Relaxed structures: Fm-3m Ni(100) on P4/nmm BiOF(001)

5 cells of Ni(100) on 2 of BiOF(001), with [031] along [110]; the film is strained by −3.9% and −3.9% in the plane and +4.2% along its normal. The learned potential PET-MAD placed the film on the substrate, for up to three pairs of terminations. DFT then relaxed up to 6 Å on each side of the interface, with the rest of the substrate held and the rest of the film rigid, and the same atoms of each slab alone.

The interface (Bi12F12Ni35O12), relaxed in r2SCAN+rVV10:
71
Lattice="3.7289 3.7289 0 -3.7289 3.7289 0 0 0 43.2" pbc="T T F"
F -1.728 3.902 6.909
F 2.001 3.902 6.909
Bi -0.102 1.746 7.733
Bi -0.102 5.475 7.733
O 1.844 1.847 9.041
O -0.016 3.707 9.04
O 1.844 5.576 9.041
O -0.016 7.436 9.04
Bi -1.91 3.669 10.329
Bi 1.819 3.669 10.329
F 0.049 1.938 11.202
F 0.049 5.666 11.202
F -1.864 3.729 13.082
F 1.864 3.729 13.082
Bi 0 1.864 13.932
Bi 0 5.593 13.932
O 0 0 15.229
O -1.864 1.864 15.229
O 1.864 1.864 15.229
O 0 3.729 15.229
Bi -1.864 3.729 16.527
Bi 1.864 3.729 16.527
F 0 1.864 17.377
F 0 5.593 17.377
F 1.827 3.689 19.228
F -1.796 3.75 19.228
Bi -0.009 1.879 20.079
Bi -0.008 5.585 20.079
O 1.862 1.863 21.331
O -0.001 3.728 21.374
O 3.726 3.727 21.376
O 1.863 5.593 21.388
Bi -1.872 3.739 22.66
Bi 1.866 3.719 22.661
F 0.284 1.928 23.46
F -0.285 5.522 23.462
Ni 0.716 2.23 25.424
Ni -0.716 5.194 25.424
Ni -1.531 2.975 25.571
Ni 1.53 4.45 25.572
Ni 0 7.442 25.611
Ni -0.739 1.478 27.308
Ni 2.221 2.949 27.285
Ni 0 3.712 27.283
Ni -2.222 4.475 27.285
Ni 0.738 5.945 27.308
Ni 0.748 2.22 29.102
Ni -1.49 2.966 29.1
Ni 1.489 4.457 29.1
Ni -0.749 5.203 29.102
Ni 0 7.44 29.106
Ni -0.746 1.474 30.91
Ni 2.237 2.966 30.91
Ni 0 3.711 30.91
Ni -2.238 4.457 30.91
Ni 0.745 5.949 30.91
Ni 0.745 2.22 32.718
Ni -1.492 2.966 32.718
Ni 1.491 4.457 32.718
Ni -0.746 5.203 32.718
Ni 0 7.44 32.718
Ni -0.746 1.474 34.526
Ni 2.237 2.966 34.526
Ni 0 3.711 34.526
Ni -2.238 4.457 34.526
Ni 0.745 5.949 34.526
Ni 0.745 2.22 36.334
Ni -1.492 2.966 36.334
Ni 1.491 4.457 36.334
Ni -0.746 5.203 36.334
Ni 0 7.44 36.334

The strained slab of Fm-3m Ni(100) alone (Ni35), relaxed in r2SCAN+rVV10:
35
Lattice="3.7289 3.7289 0 -3.7289 3.7289 0 0 0 24" pbc="T T F"
Ni 0.745 2.218 6.617
Ni -1.492 2.964 6.617
Ni 1.491 4.456 6.617
Ni -0.746 5.202 6.617
Ni -0.001 7.439 6.617
Ni -0.746 1.473 8.375
Ni 2.237 2.964 8.375
Ni -0.001 3.71 8.375
Ni -2.238 4.456 8.375
Ni 0.745 5.947 8.375
Ni 0.745 2.218 10.192
Ni -1.492 2.964 10.192
Ni 1.491 4.456 10.192
Ni -0.746 5.202 10.192
Ni -0.001 7.439 10.192
Ni -0.746 1.473 12
Ni 2.237 2.964 12
Ni -0.001 3.71 12
Ni -2.238 4.456 12
Ni 0.745 5.947 12
Ni 0.745 2.218 13.808
Ni -1.492 2.964 13.808
Ni 1.491 4.456 13.808
Ni -0.746 5.202 13.808
Ni -0.001 7.439 13.808
Ni -0.746 1.473 15.616
Ni 2.237 2.964 15.616
Ni -0.001 3.71 15.616
Ni -2.238 4.456 15.616
Ni 0.745 5.947 15.616
Ni 0.745 2.218 17.424
Ni -1.492 2.964 17.424
Ni 1.491 4.456 17.424
Ni -0.746 5.202 17.424
Ni -0.001 7.439 17.424
